Relaxed structures from a DFT study of interstitial N at the coincidence interface of Pnma NiSi(010) with two sheets of graphene

They can include metastable forms and reference structures, such as a clean host or a free molecule. Learned potentials proposed many of the starting structures, and made any amorphous part.

A periodic cell (1 N, 48 Ni and 48 Si atoms), relaxed in r2SCAN+rVV10:
97
Lattice="10.1996 0 0 0 10.0119 0 0 0 11.1134" pbc="T T T"
Si 0.993 4.258 0.432
Si 0.993 7.423 0.431
Si 6.06 0.835 0.502
Si 6.021 4.187 0.501
Si 6.022 7.496 0.501
Si 0.944 0.836 0.613
Ni 2.557 2.519 1.108
Ni 7.622 2.592 1.074
Ni 2.586 5.842 1.089
Ni 7.641 5.84 1.101
Ni 7.623 9.091 1.074
Ni 2.556 9.165 1.108
Ni 0.041 2.775 1.706
Ni 0.041 8.905 1.702
Ni 5.095 2.494 1.775
Ni 0.01 5.84 1.782
Ni 5.103 5.842 1.788
Ni 5.095 9.188 1.775
N 10.057 0.834 2.074
Si 8.357 0.836 2.272
Si 3.475 0.835 2.365
Si 3.527 4.182 2.37
Si 8.594 4.212 2.399
Si 3.525 7.503 2.371
Si 8.595 7.47 2.397
Si 6.782 2.537 3.292
Si 1.715 2.582 3.312
Si 1.696 5.842 3.288
Si 6.771 5.841 3.311
Si 1.709 9.103 3.312
Si 6.783 9.147 3.292
Ni 5.189 0.835 3.86
Ni 0.094 4.184 3.912
Ni 5.193 4.163 3.888
Ni 0.094 7.499 3.911
Ni 5.193 7.521 3.888
Ni 0.138 0.844 3.982
Ni 2.633 0.835 4.546
Ni 7.769 0.836 4.52
Ni 2.663 4.21 4.585
Ni 7.733 4.178 4.58
Ni 2.662 7.475 4.585
Ni 7.735 7.506 4.579
Si 4.229 2.492 5.146
Si 4.23 9.191 5.147
Si 9.344 2.52 5.173
Si 4.269 5.843 5.151
Si 9.337 5.841 5.167
Si 9.345 9.167 5.168
Si 6.072 0.836 6.044
Si 0.962 0.836 6.11
Si 0.969 4.179 6.09
Si 6.056 4.156 6.09
Si 0.967 7.506 6.089
Si 6.057 7.528 6.089
Ni 2.573 5.843 6.649
Ni 7.641 5.841 6.648
Ni 2.556 2.495 6.664
Ni 7.663 2.487 6.666
Ni 2.557 9.189 6.663
Ni 7.664 9.197 6.665
Ni 5.114 2.476 7.341
Ni 0.006 5.841 7.339
Ni 5.103 5.843 7.332
Ni 5.115 9.207 7.341
Ni 0.009 2.512 7.366
Ni 0.009 9.172 7.365
Si 3.498 0.836 7.949
Si 3.522 4.162 7.9
Si 8.595 4.181 7.912
Si 3.522 7.523 7.9
Si 8.595 7.502 7.911
Si 8.632 0.836 7.958
Si 1.715 5.841 8.814
Si 6.768 5.841 8.829
Si 1.689 2.506 8.868
Si 6.798 2.491 8.864
Si 1.688 9.177 8.868
Si 6.798 9.191 8.863
Ni 5.197 0.835 9.436
Ni 0.095 4.21 9.387
Ni 5.189 4.158 9.42
Ni 0.096 7.473 9.385
Ni 5.188 7.525 9.421
Ni 0.083 0.837 9.527
Ni 2.609 0.835 10.145
Ni 2.672 4.185 10.091
Ni 7.713 4.2 10.101
Ni 2.672 7.497 10.09
Ni 7.714 7.483 10.1
Ni 7.776 0.835 10.159
Si 4.231 2.495 10.697
Si 9.324 2.586 10.667
Si 4.26 5.841 10.682
Si 9.319 5.841 10.687
Si 9.324 9.098 10.665
Si 4.229 9.188 10.697

A periodic cell (1 N, 48 Ni and 48 Si atoms), relaxed in r2SCAN+rVV10:
97
Lattice="10.1996 0 0 0 10.0119 0 0 0 11.1134" pbc="T T T"
Ni 2.672 2.495 0.307
Ni 7.787 2.466 0.296
Ni 2.672 5.804 0.307
Ni 7.786 5.838 0.295
Ni 2.68 9.157 0.336
Ni 7.785 9.155 0.291
Ni 0.121 2.49 0.959
Ni 5.253 2.481 1.027
Ni 0.122 5.811 0.959
Ni 5.252 5.817 1.027
Ni 0.151 9.156 0.977
Ni 5.251 9.158 1.036
Si 8.726 4.152 1.546
Si 3.646 0.827 1.58
Si 8.749 0.813 1.554
Si 3.651 4.149 1.571
Si 3.646 7.474 1.579
Si 8.75 7.488 1.554
Si 1.804 2.516 2.458
Si 6.943 2.476 2.505
Si 1.805 5.782 2.459
Si 6.94 5.824 2.506
Si 1.833 9.156 2.526
Si 6.96 9.156 2.5
Ni 0.249 0.848 3.044
Ni 0.25 7.453 3.043
Ni 5.329 0.791 3.136
Ni 0.201 4.149 3.055
Ni 5.346 4.147 3.065
Ni 5.329 7.513 3.135
Ni 7.893 0.814 3.742
Ni 2.76 4.149 3.743
Ni 7.893 7.486 3.742
Ni 2.763 0.907 3.754
Ni 7.888 4.151 3.755
Ni 2.764 7.394 3.753
Si 4.16 9.157 4.173
Si 9.602 9.156 4.225
Si 4.391 2.514 4.342
Si 9.468 2.469 4.335
Si 4.391 5.785 4.338
Si 9.468 5.832 4.334
Si 1.025 4.15 5.225
Si 6.215 0.745 5.293
Si 1.115 0.853 5.275
Si 6.224 4.151 5.257
Si 1.116 7.447 5.275
Si 6.212 7.557 5.291
Ni 8.092 9.155 5.744
Ni 7.79 2.444 5.848
Ni 2.661 2.601 5.805
Ni 2.662 5.699 5.805
Ni 7.79 5.86 5.848
Ni 2.679 9.156 5.817
N 6.221 9.157 6.152
Ni 0.117 2.508 6.535
Ni 5.291 2.47 6.508
Ni 0.118 5.793 6.535
Ni 5.291 5.831 6.506
Ni 0.204 9.156 6.504
Si 3.643 1.035 7.032
Si 3.643 7.265 7.032
Si 8.788 0.8 7.091
Si 3.686 4.151 7.146
Si 8.708 4.152 7.105
Si 8.789 7.501 7.093
Ni 3.951 9.156 7.942
Si 6.445 9.156 7.938
Si 1.808 2.491 8.037
Si 1.808 5.808 8.037
Si 6.955 2.452 8.057
Si 6.954 5.849 8.056
Si 1.736 9.156 8.109
Ni 0.213 0.834 8.627
Ni 0.204 4.151 8.621
Ni 5.351 4.153 8.639
Ni 0.214 7.466 8.627
Ni 5.319 0.989 8.716
Ni 5.319 7.312 8.715
Ni 7.822 0.653 9.213
Ni 7.821 7.647 9.213
Ni 2.762 0.861 9.345
Ni 2.753 4.15 9.323
Ni 7.874 4.151 9.309
Ni 2.762 7.439 9.345
Si 9.421 2.461 9.871
Si 9.421 5.84 9.872
Si 9.49 9.156 9.901
Si 4.364 2.556 9.973
Si 4.364 5.745 9.974
Si 4.406 9.156 10.043
Si 1.086 0.819 10.825
Si 6.202 0.831 10.845
Si 1.06 4.15 10.806
Si 1.087 7.481 10.826
Si 6.199 7.471 10.846
Si 6.221 4.15 10.86

A periodic cell (48 Ni and 48 Si atoms), relaxed in r2SCAN+rVV10:
96
Lattice="10.1996 0 0 0 10.0119 0 0 0 11.1134" pbc="T T T"
Ni 2.679 2.482 0.306
Ni 7.794 2.466 0.306
Ni 2.678 5.819 0.307
Ni 7.794 5.836 0.306
Ni 2.687 9.155 0.316
Ni 7.789 9.157 0.295
Ni 0.135 2.472 0.971
Ni 5.245 2.489 1
Ni 0.135 5.828 0.971
Ni 5.245 5.81 1
Ni 0.151 9.157 0.974
Ni 5.249 9.157 1.004
Si 8.736 4.151 1.548
Si 3.642 0.816 1.582
Si 8.746 0.803 1.567
Si 3.636 4.15 1.563
Si 3.643 7.485 1.583
Si 8.746 7.499 1.566
Si 1.81 2.475 2.489
Si 6.919 2.465 2.511
Si 1.809 5.824 2.49
Si 6.918 5.835 2.511
Si 1.833 9.156 2.509
Si 6.935 9.156 2.488
Ni 5.335 4.15 3.04
Ni 0.227 0.803 3.071
Ni 5.321 0.797 3.083
Ni 0.211 4.149 3.057
Ni 0.227 7.499 3.07
Ni 5.321 7.505 3.083
Ni 2.752 4.15 3.735
Ni 7.893 4.15 3.737
Ni 2.782 0.827 3.77
Ni 7.863 0.803 3.768
Ni 2.781 7.474 3.77
Ni 7.863 7.498 3.768
Si 4.384 2.502 4.309
Si 9.466 2.464 4.328
Si 4.383 5.799 4.307
Si 9.466 5.836 4.326
Si 9.469 9.157 4.333
Si 4.394 9.156 4.448
Si 1.026 4.151 5.235
Si 6.209 4.15 5.216
Si 6.181 0.736 5.311
Si 1.099 0.821 5.272
Si 1.098 7.479 5.271
Si 6.181 7.566 5.31
Ni 7.794 2.496 5.839
Ni 2.664 2.584 5.795
Ni 2.664 5.717 5.796
Ni 7.794 5.806 5.838
Ni 2.648 9.156 5.828
Ni 7.787 9.157 5.853
Ni 0.119 2.48 6.527
Ni 5.291 2.498 6.495
Ni 0.12 5.821 6.527
Ni 5.291 5.803 6.494
Ni 0.126 9.156 6.525
Si 3.673 1.028 6.995
Si 3.673 7.272 6.997
Si 8.714 0.806 7.108
Si 3.671 4.151 7.135
Si 8.741 4.151 7.112
Si 8.714 7.496 7.108
Ni 4.035 9.156 7.885
Si 6.666 9.156 7.905
Si 1.807 2.483 8.03
Si 6.958 2.48 8.046
Si 1.806 5.817 8.031
Si 6.96 5.821 8.044
Si 1.77 9.156 8.06
Ni 0.211 0.812 8.611
Ni 0.215 4.151 8.63
Ni 5.346 4.153 8.631
Ni 0.211 7.489 8.611
Ni 5.358 0.964 8.678
Ni 5.358 7.336 8.677
Ni 7.857 0.737 9.283
Ni 2.774 0.842 9.315
Ni 2.757 4.15 9.315
Ni 7.885 4.151 9.317
Ni 2.775 7.457 9.315
Ni 7.856 7.563 9.283
Si 4.367 2.531 9.944
Si 9.446 2.461 9.884
Si 4.367 5.77 9.946
Si 9.446 5.839 9.884
Si 9.475 9.157 9.899
Si 4.42 9.156 10.011
Si 1.097 0.809 10.807
Si 6.199 0.832 10.839
Si 6.214 4.15 10.846
Si 1.076 4.15 10.824
Si 1.097 7.491 10.808
Si 6.199 7.469 10.84

A periodic cell (1 N, 48 Ni and 48 Si atoms), relaxed in r2SCAN+rVV10:
97
Lattice="10.1996 0 0 0 10.0119 0 0 0 11.1134" pbc="T T T"
Si 1.055 0.81 0.101
Si 6.201 0.81 0.1
Si 1.068 4.138 0.14
Si 6.164 4.132 0.146
Si 1.066 7.495 0.141
Si 6.165 7.501 0.148
Ni 2.654 2.445 0.697
Ni 7.781 2.481 0.7
Ni 2.684 5.817 0.699
Ni 7.765 5.816 0.704
Ni 2.653 9.186 0.699
Ni 7.782 9.152 0.701
Ni 5.232 2.425 1.379
Ni 0.114 2.466 1.386
Ni 0.128 5.815 1.387
Ni 5.214 5.816 1.383
Ni 0.114 9.167 1.387
Ni 5.232 9.205 1.382
Si 3.619 4.114 1.918
Si 3.62 7.518 1.92
Si 3.623 0.81 1.994
Si 8.721 0.81 1.972
Si 8.735 4.149 1.956
Si 8.734 7.483 1.957
Si 1.797 2.439 2.879
Si 6.924 2.458 2.888
Si 1.798 5.815 2.897
Si 6.903 5.816 2.882
Si 1.798 9.192 2.882
Si 6.925 9.172 2.891
Ni 5.308 4.06 3.376
Ni 5.308 7.571 3.381
Ni 0.194 0.809 3.491
Ni 5.317 0.809 3.505
Ni 0.225 4.131 3.467
Ni 0.226 7.501 3.467
Ni 2.754 4.082 4.145
Ni 7.879 4.148 4.136
Ni 2.756 7.547 4.146
Ni 7.877 7.482 4.139
Ni 2.767 0.812 4.183
Ni 7.854 0.81 4.187
Si 4.151 5.813 4.41
Si 9.521 5.817 4.708
Si 4.394 2.496 4.768
Si 9.455 2.486 4.756
Si 4.393 9.135 4.769
Si 9.454 9.145 4.755
Si 6.213 4.227 5.626
N 5.395 5.806 5.633
Si 6.214 7.39 5.636
Si 1.054 0.81 5.676
Si 6.179 0.807 5.718
Si 1.091 4.134 5.681
Si 1.093 7.499 5.68
Ni 2.678 2.443 6.248
Ni 2.677 9.191 6.247
Ni 7.772 2.514 6.271
Ni 2.606 5.815 6.307
Ni 7.974 5.817 6.271
Ni 7.772 9.121 6.27
Ni 0.111 2.484 6.949
Ni 5.248 2.55 6.931
Ni 0.178 5.818 6.948
Ni 0.111 9.148 6.949
Ni 5.249 9.073 6.931
Ni 4.898 5.826 7.449
Si 3.674 0.81 7.511
Si 8.711 0.811 7.502
Si 3.562 4.053 7.587
Si 8.743 4.165 7.555
Si 8.743 7.47 7.555
Si 3.555 7.584 7.587
Si 6.904 5.817 8.418
Si 1.785 2.462 8.457
Si 6.914 2.497 8.466
Si 1.822 5.816 8.495
Si 6.916 9.135 8.465
Si 1.784 9.172 8.457
Ni 0.19 0.81 9.026
Ni 5.324 0.81 9.018
Ni 5.295 4.07 9.115
Ni 0.213 4.15 9.057
Ni 0.213 7.482 9.057
Ni 5.293 7.567 9.119
Ni 2.747 0.81 9.713
Ni 7.865 0.81 9.703
Ni 7.852 4.166 9.741
Ni 7.853 7.467 9.741
Ni 2.745 4.113 9.759
Ni 2.744 7.521 9.76
Si 4.353 2.428 10.333
Si 9.45 2.483 10.299
Si 4.352 5.816 10.258
Si 9.456 5.816 10.315
Si 9.449 9.15 10.3
Si 4.353 9.206 10.337

A periodic cell (1 N, 48 Ni and 48 Si atoms), relaxed in r2SCAN+rVV10:
97
Lattice="10.1996 0 0 0 10.0119 0 0 0 11.1134" pbc="T T T"
Si 5.957 4.201 0.341
Si 5.957 7.467 0.341
Si 0.802 0.829 0.383
Si 5.929 0.829 0.408
Si 0.821 4.161 0.388
Si 0.821 7.508 0.387
Ni 7.512 2.532 0.926
Ni 2.417 5.835 0.947
Ni 7.561 5.833 0.938
Ni 7.513 9.137 0.926
Ni 2.433 2.475 1.018
Ni 2.433 9.196 1.018
Ni 10.069 2.498 1.625
Ni 4.999 2.59 1.637
Ni 5.002 5.835 1.626
Ni 10.073 5.834 1.637
Ni 4.999 9.078 1.636
Ni 10.069 9.17 1.624
Si 3.6 0.829 2.056
Si 8.359 0.829 2.107
Si 3.371 4.2 2.222
Si 8.494 4.153 2.218
Si 3.372 7.47 2.222
Si 8.494 7.516 2.217
Si 1.537 5.835 3.139
Si 6.737 5.834 3.108
Si 1.549 2.429 3.175
Si 6.647 2.537 3.158
Si 6.646 9.131 3.158
Si 1.55 9.241 3.175
Ni 9.87 0.827 3.626
Ni 5.083 0.827 3.699
Ni 10.172 4.126 3.732
Ni 5.101 4.286 3.687
Ni 5.1 7.383 3.688
Ni 10.172 7.544 3.73
N 1.54 0.83 4.035
Ni 7.558 0.829 4.386
Ni 2.47 4.155 4.39
Ni 7.646 4.192 4.418
Ni 2.471 7.514 4.389
Ni 7.645 7.477 4.418
Si 4.119 2.719 4.912
Si 4.119 8.949 4.915
Si 9.174 2.483 4.975
Si 4.077 5.834 5.03
Si 9.254 5.835 4.987
Si 9.173 9.185 4.976
Si 1.315 0.828 5.822
Ni 3.809 0.829 5.823
Si 0.807 4.137 5.939
Si 5.954 4.175 5.92
Si 0.808 7.532 5.938
Si 5.955 7.492 5.92
Si 6.025 0.828 5.99
Ni 7.548 2.517 6.509
Ni 2.411 5.834 6.522
Ni 7.558 5.833 6.504
Ni 7.548 9.152 6.509
Ni 2.443 2.674 6.598
Ni 2.443 8.996 6.598
Ni 10.14 2.339 7.096
Ni 10.139 9.33 7.096
Ni 5 2.543 7.227
Ni 5.01 5.834 7.205
Ni 10.087 5.835 7.192
Ni 5.001 9.124 7.227
Si 8.472 0.829 7.783
Si 8.54 4.144 7.755
Si 8.54 7.525 7.754
Si 3.356 0.828 7.925
Si 3.398 4.24 7.857
Si 3.399 7.429 7.855
Si 1.562 2.515 8.729
Si 6.675 2.503 8.708
Si 1.541 5.834 8.743
Si 6.701 5.833 8.69
Si 1.561 9.155 8.727
Si 6.676 9.166 8.708
Ni 5.082 0.828 9.332
Ni 10.176 0.83 9.287
Ni 10.175 4.148 9.292
Ni 5.09 4.179 9.304
Ni 5.09 7.489 9.303
Ni 10.175 7.52 9.292
Ni 2.512 0.827 10.031
Ni 7.612 0.828 9.973
Ni 2.509 4.167 10.024
Ni 7.641 4.174 9.955
Ni 2.51 7.503 10.022
Ni 7.641 7.495 9.954
Si 9.235 5.835 10.542
Si 9.212 9.172 10.55
Si 4.116 2.51 10.577
Si 9.212 2.497 10.55
Si 4.111 5.835 10.567
Si 4.116 9.157 10.576

A periodic cell (48 Ni and 48 Si atoms), relaxed in r2SCAN+rVV10:
96
Lattice="10.1996 0 0 0 10.0119 0 0 0 11.1134" pbc="T T T"
Si 0.827 0.828 0.371
Si 5.929 0.828 0.392
Si 0.843 4.15 0.393
Si 5.953 4.159 0.372
Si 0.843 7.519 0.394
Si 5.953 7.509 0.372
Ni 2.427 5.835 0.923
Ni 7.551 5.834 0.939
Ni 2.441 2.481 0.966
Ni 7.535 2.487 0.953
Ni 2.44 9.189 0.965
Ni 7.535 9.182 0.954
Ni 5.01 5.834 1.617
Ni 10.069 5.833 1.619
Ni 4.981 2.51 1.653
Ni 10.1 2.488 1.651
Ni 4.981 9.158 1.652
Ni 10.098 9.181 1.651
Si 8.493 0.829 2.215
Si 8.496 4.149 2.21
Si 3.378 4.187 2.191
Si 3.378 7.483 2.19
Si 8.496 7.52 2.21
Si 3.368 0.828 2.33
Si 1.553 5.835 3.099
Si 6.736 5.834 3.118
Si 1.582 2.418 3.194
Si 6.664 2.505 3.154
Si 1.582 9.249 3.192
Si 6.663 9.163 3.155
Ni 5.114 0.828 3.71
Ni 10.174 0.829 3.736
Ni 10.167 4.18 3.721
Ni 5.098 4.268 3.678
Ni 5.097 7.401 3.678
Ni 10.167 7.49 3.721
Ni 7.636 0.828 4.407
Ni 2.47 4.181 4.377
Ni 7.643 4.164 4.41
Ni 2.471 7.488 4.376
Ni 7.643 7.505 4.41
Si 4.088 2.711 4.876
Si 4.09 8.957 4.878
Si 9.248 2.49 4.991
Si 4.091 5.834 5.018
Si 9.22 5.835 4.994
Si 9.248 9.18 4.991
Si 1.095 0.829 5.788
Ni 3.728 0.829 5.768
Si 5.992 0.828 5.942
Si 0.803 4.164 5.928
Si 5.955 4.167 5.913
Si 0.804 7.505 5.928
Si 5.955 7.501 5.912
Ni 7.55 2.496 6.493
Ni 2.416 5.834 6.513
Ni 7.546 5.834 6.512
Ni 7.551 9.174 6.494
Ni 2.404 2.649 6.56
Ni 2.404 9.022 6.56
Ni 10.104 2.421 7.166
Ni 4.988 2.526 7.197
Ni 5.005 5.835 7.197
Ni 10.077 5.834 7.2
Ni 4.988 9.141 7.198
Ni 10.105 9.247 7.166
Si 8.487 0.829 7.782
Si 8.516 4.146 7.767
Si 3.396 4.216 7.827
Si 3.395 7.454 7.827
Si 8.516 7.524 7.767
Si 3.342 0.829 7.894
Si 1.563 2.515 8.722
Si 6.664 2.494 8.69
Si 1.548 5.834 8.729
Si 6.686 5.834 8.707
Si 1.563 9.153 8.722
Si 6.665 9.175 8.691
Ni 5.074 0.828 9.312
Ni 10.173 0.829 9.291
Ni 10.167 4.15 9.302
Ni 5.083 4.167 9.303
Ni 5.083 7.503 9.303
Ni 10.167 7.52 9.302
Ni 2.513 0.828 10
Ni 7.611 0.829 9.97
Ni 2.517 4.173 9.995
Ni 7.628 4.156 9.966
Ni 2.517 7.495 9.995
Ni 7.628 7.512 9.967
Si 9.226 5.834 10.544
Si 4.12 2.5 10.579
Si 9.216 2.487 10.563
Si 4.126 5.835 10.559
Si 4.12 9.169 10.579
Si 9.216 9.182 10.563

A periodic cell (1 N, 48 Ni and 48 Si atoms), relaxed in r2SCAN+rVV10:
97
Lattice="10.1996 0 0 0 10.0119 0 0 0 11.1134" pbc="T T T"
Si 5.971 0.803 0.493
Si 5.997 4.129 0.538
Si 0.886 4.171 0.527
Si 0.887 7.47 0.507
Si 5.987 7.495 0.514
Si 0.878 0.769 0.584
Ni 7.588 2.449 1.094
Ni 2.479 2.478 1.097
Ni 2.495 5.825 1.053
Ni 7.573 5.822 1.101
Ni 2.489 9.114 1.121
Ni 7.567 9.16 1.114
Ni 5.03 2.454 1.78
Ni 10.147 2.488 1.775
Ni 5.053 5.828 1.772
Ni 10.109 5.826 1.773
Ni 10.138 9.113 1.819
Ni 5.038 9.157 1.782
Si 8.518 4.138 2.342
Si 3.458 4.168 2.312
Si 3.419 0.797 2.36
Si 8.569 0.806 2.378
Si 3.451 7.469 2.364
Si 8.526 7.488 2.373
Si 1.603 5.853 3.225
Si 1.628 2.509 3.305
Si 6.72 2.467 3.281
Si 6.73 5.832 3.295
Si 1.638 9.144 3.318
Si 6.734 9.164 3.296
Ni 5.128 0.779 3.848
Ni 0.004 4.162 3.826
Ni 5.154 4.178 3.831
Ni 0.039 0.817 3.904
Ni 0.015 7.502 3.879
Ni 5.132 7.505 3.873
Ni 2.6 4.267 4.438
Ni 7.676 4.133 4.547
Ni 2.556 0.838 4.561
Ni 7.7 0.825 4.565
Ni 2.581 7.438 4.552
Ni 7.671 7.502 4.565
Si 4.253 2.494 5.034
Si 4.223 5.825 5.141
Si 9.244 5.83 5.114
Si 4.133 9.16 5.128
Si 9.297 2.481 5.161
Si 9.282 9.165 5.157
Si 5.994 0.8 6.045
Si 0.846 4.233 5.952
Si 5.999 4.144 6.069
Si 0.9 7.453 6.06
Si 5.995 7.519 6.07
Si 1.004 0.831 6.225
Ni 2.654 2.933 6.399
Ni 2.504 5.754 6.631
Ni 7.589 9.162 6.643
Ni 7.57 2.462 6.653
Ni 7.59 5.819 6.654
Ni 2.496 9.08 6.653
Ni 5.035 2.441 7.316
Ni 10.07 2.609 7.349
Ni 5.082 5.845 7.34
Ni 10.118 5.813 7.328
Ni 10.151 9.116 7.342
Ni 5.006 9.178 7.322
N 1.798 1.816 7.594
Si 3.326 0.83 7.902
Si 8.571 0.792 7.923
Si 8.496 4.158 7.932
Si 3.449 7.44 7.916
Si 8.522 7.491 7.919
Si 3.535 4.217 7.958
Si 6.72 2.444 8.838
Si 1.611 5.801 8.823
Si 6.699 9.174 8.828
Si 6.727 5.814 8.872
Si 1.627 9.089 8.869
Si 1.429 2.431 9.212
Ni 5.056 0.814 9.41
Ni 10.197 4.184 9.445
Ni 0.007 7.468 9.431
Ni 5.127 7.5 9.426
Ni 10.174 0.68 9.524
Ni 5.151 4.129 9.458
Ni 7.662 0.789 10.123
Ni 7.667 4.121 10.125
Ni 2.576 4.155 10.103
Ni 2.577 7.441 10.116
Ni 7.652 7.5 10.113
Ni 2.556 0.724 10.198
Si 4.149 2.462 10.698
Si 9.262 2.453 10.689
Si 4.202 5.816 10.695
Si 9.239 5.828 10.709
Si 4.168 9.13 10.712
Si 9.247 9.088 10.764

A periodic cell (1 N, 48 Ni and 48 Si atoms), relaxed in r2SCAN+rVV10:
97
Lattice="10.1996 0 0 0 10.0119 0 0 0 11.1134" pbc="T T T"
Si 0.882 0.819 0.426
Si 0.946 4.158 0.44
Si 6.041 4.155 0.441
Si 5.984 7.48 0.426
Si 6.055 0.821 0.452
Si 0.885 7.51 0.505
Ni 2.514 2.452 0.998
Ni 7.628 2.492 1.002
Ni 2.517 5.835 1.036
Ni 7.615 5.851 1.013
Ni 7.62 9.13 1.016
Ni 2.506 9.244 1.103
Ni 5.086 2.489 1.687
Ni 10.153 2.494 1.681
Ni 5.067 5.806 1.732
Ni 10.178 5.81 1.724
Ni 5.088 9.168 1.736
Ni 10.153 9.178 1.729
Si 8.56 0.817 2.265
Si 3.485 0.852 2.32
Si 3.461 4.123 2.264
Si 8.568 4.167 2.264
Si 3.471 7.512 2.278
Si 8.584 7.486 2.302
Si 1.627 2.466 3.173
Si 6.776 2.487 3.192
Si 1.671 5.806 3.237
Si 6.758 5.82 3.211
Si 6.772 9.149 3.224
Si 1.648 9.183 3.249
Ni 0.032 0.819 3.786
Ni 5.187 0.841 3.778
Ni 5.17 4.112 3.76
Ni 0.046 4.154 3.783
Ni 0.074 7.482 3.803
Ni 5.148 7.496 3.805
Ni 2.598 4.072 4.431
Ni 7.717 0.819 4.467
Ni 2.591 0.861 4.482
Ni 7.725 4.156 4.462
Ni 2.624 7.497 4.495
Ni 7.707 7.474 4.485
Si 4.217 5.764 4.981
Si 9.293 9.145 5.049
Si 4.207 9.216 5.009
Si 4.219 2.474 5.069
Si 9.293 2.49 5.051
Si 9.319 5.821 5.074
Si 6.049 4.107 5.94
Si 0.863 0.844 5.967
Si 6.051 0.83 5.972
Si 0.9 4.101 5.957
Si 0.945 7.483 5.994
Si 6.032 7.47 6.001
Ni 2.507 5.655 6.404
Ni 2.495 9.295 6.516
Ni 2.518 2.434 6.574
Ni 7.636 2.493 6.581
Ni 7.632 5.815 6.569
Ni 7.617 9.137 6.571
Ni 5.096 5.707 7.191
Si 3.595 7.49 7.178
Ni 10.155 9.14 7.238
Ni 5.083 9.197 7.227
Ni 5.093 2.479 7.26
Ni 10.156 2.497 7.268
Ni 0.031 5.829 7.268
Si 8.555 0.799 7.828
Si 3.468 4.091 7.822
Si 3.49 0.814 7.877
Si 8.59 4.176 7.854
Si 8.569 7.471 7.865
Si 1.794 5.823 8.723
Si 1.595 9.238 8.725
Si 1.642 2.46 8.781
Si 6.775 2.494 8.781
Si 6.724 5.818 8.762
N 3.131 6.994 8.751
Si 6.722 9.123 8.772
Ni 0.017 0.833 9.346
Ni 5.18 0.821 9.355
Ni 5.149 4.138 9.352
Ni 0.084 4.197 9.362
Ni 0.079 7.456 9.364
Ni 4.998 7.451 9.37
Ni 7.702 0.793 10.028
Ni 2.608 4.127 10.033
Ni 7.711 4.178 10.04
Ni 7.684 7.479 10.036
Ni 2.596 0.773 10.057
Ni 2.53 7.871 10.229
Si 4.199 2.467 10.615
Si 9.295 2.515 10.595
Si 9.31 5.835 10.64
Si 9.304 9.139 10.612
Si 4.201 5.756 10.686
Si 4.254 9.245 10.714

A periodic cell (48 Ni and 48 Si atoms), relaxed in r2SCAN+rVV10:
96
Lattice="10.1996 0 0 0 10.0119 0 0 0 11.1134" pbc="T T T"
Si 0.925 0.816 0.426
Si 6.024 0.816 0.426
Si 0.925 4.154 0.426
Si 6.024 4.154 0.426
Si 0.925 7.491 0.426
Si 6.024 7.491 0.426
Ni 2.523 2.485 1.009
Ni 7.623 2.485 1.009
Ni 2.523 5.822 1.009
Ni 7.623 5.823 1.009
Ni 2.523 9.16 1.009
Ni 7.623 9.16 1.009
Ni 5.073 2.485 1.693
Ni 10.173 2.485 1.693
Ni 5.073 5.822 1.693
Ni 10.173 5.822 1.693
Ni 5.073 9.159 1.693
Ni 10.173 9.159 1.693
Si 3.475 0.817 2.276
Si 8.574 0.817 2.276
Si 3.475 4.154 2.276
Si 8.574 4.154 2.276
Si 3.475 7.491 2.276
Si 8.574 7.491 2.276
Si 1.653 2.485 3.205
Si 6.753 2.485 3.205
Si 1.654 5.822 3.205
Si 6.753 5.822 3.205
Si 1.653 9.159 3.205
Si 6.753 9.159 3.205
Ni 0.055 0.817 3.787
Ni 5.155 0.817 3.787
Ni 0.055 4.154 3.787
Ni 5.155 4.154 3.787
Ni 0.055 7.491 3.787
Ni 5.155 7.491 3.787
Ni 2.605 0.816 4.472
Ni 7.705 0.816 4.472
Ni 2.605 4.153 4.472
Ni 7.705 4.153 4.472
Ni 2.605 7.491 4.472
Ni 7.705 7.491 4.472
Si 4.204 2.485 5.054
Si 9.303 2.485 5.054
Si 4.204 5.822 5.054
Si 9.303 5.822 5.054
Si 4.204 9.16 5.054
Si 9.303 9.16 5.054
Si 0.925 0.816 5.983
Si 6.024 0.816 5.983
Si 0.924 4.154 5.983
Si 6.024 4.154 5.983
Si 0.925 7.491 5.983
Si 6.024 7.491 5.983
Ni 2.523 2.485 6.566
Ni 7.623 2.485 6.566
Ni 2.523 5.822 6.566
Ni 7.623 5.822 6.566
Ni 2.523 9.16 6.566
Ni 7.623 9.16 6.566
Ni 5.073 2.485 7.25
Ni 10.173 2.485 7.25
Ni 5.073 5.822 7.25
Ni 10.173 5.822 7.25
Ni 5.073 9.159 7.25
Ni 10.173 9.159 7.25
Si 3.475 0.817 7.832
Si 8.575 0.817 7.832
Si 3.475 4.154 7.832
Si 8.575 4.154 7.832
Si 3.475 7.491 7.832
Si 8.575 7.491 7.832
Si 1.654 2.485 8.762
Si 6.753 2.485 8.761
Si 1.654 5.822 8.761
Si 6.753 5.822 8.761
Si 1.654 9.159 8.761
Si 6.753 9.159 8.761
Ni 0.055 0.817 9.344
Ni 5.155 0.817 9.344
Ni 0.055 4.154 9.344
Ni 5.155 4.154 9.344
Ni 0.055 7.491 9.344
Ni 5.155 7.491 9.344
Ni 2.605 0.816 10.028
Ni 7.705 0.816 10.028
Ni 2.605 4.153 10.028
Ni 7.705 4.153 10.028
Ni 2.605 7.49 10.028
Ni 7.705 7.491 10.028
Si 4.204 2.485 10.611
Si 9.303 2.485 10.611
Si 4.204 5.822 10.611
Si 9.303 5.822 10.611
Si 4.204 9.159 10.611
Si 9.303 9.159 10.611
